Relaxed structures: Re3P2S3

In Re3P2S3, every P atom was replaced by N, As, Sb or Bi. Each began in the structure of Re3P2S3, and the atoms and the lattice relaxed within its symmetry.

Re3As2S3 (P-62m), held on the lattice of Re3P2S3, relaxed in PBEsol (VASP):
{"group": "P-62m", "cell": {"a": 6.902, "c": 2.847}, "sites": [["As", "2c", "1/3", "2/3", 0], ["Re", "3g", 0, 0.6015, 0.5], ["S", "3g", 0, 0.262, 0.5]]}
